Relaxed crystal structures

TlNiO3 (P21/c), relaxed in r2SCAN+U:
{"group": "P2_1/c", "cell": {"a": 5.262, "b": 5.383, "c": 9.227, "beta": 124.81}, "sites": [["Tl", "4e", 0.2328, 0.0498, 0.7485], ["Ni", "2a", 0, 0, 0], ["Ni", "2d", 0.5, 0, 0.5], ["O", "4e", 0.1572, 0.197, 0.4464], ["O", "4e", 0.2487, 0.7128, 0.4403], ["O", "4e", 0.3647, 0.0454, 0.2603]]}

Cs4NiO5 (C2/m), relaxed in r2SCAN+U:
{"group": "C2/m", "cell": {"a": 17.789, "b": 10.624, "c": 5.354, "beta": 89.85}, "sites": [["Cs", "4i", 0.2122, 0, 0.6813], ["Cs", "4i", 0.3986, 0, 0.3733], ["Cs", "8j", 0.134, 0.2412, 0.1421], ["Ni", "4i", -0.001, 0, 0.2505], ["O", "4i", 0.0686, 0, -0.0077], ["O", "4i", 0.068, 0, 0.4855], ["O", "4i", 0.0309, 0.5, 0.0963], ["O", "8j", 0.2768, 0.2193, 0.4106]]}

Rb4NiO5 (P-1), relaxed in r2SCAN+U:
{"group": "P-1", "cell": {"a": 5.153, "b": 8.954, "c": 10.114, "alpha": 63.98, "beta": 88.33, "gamma": 89.08}, "sites": [["Rb", "2i", 0.0912, 0.1457, 0.607], ["Rb", "2i", 0.1196, 0.6219, 0.1063], ["Rb", "2i", 0.3746, 0.1832, 0.2194], ["Rb", "2i", 0.3883, 0.5772, 0.6224], ["Ni", "1a", 0, 0, 0], ["Ni", "1d", 0.5, 0, 0], ["O", "2i", 0.09, 0.5057, 0.4378], ["O", "2i", 0.2331, 0.9427, 0.1388], ["O", "2i", 0.266, 0.9621, 0.8924], ["O", "2i", 0.4082, 0.4912, 0.9469], ["O", "2i", 0.4134, 0.9302, 0.5071]]}
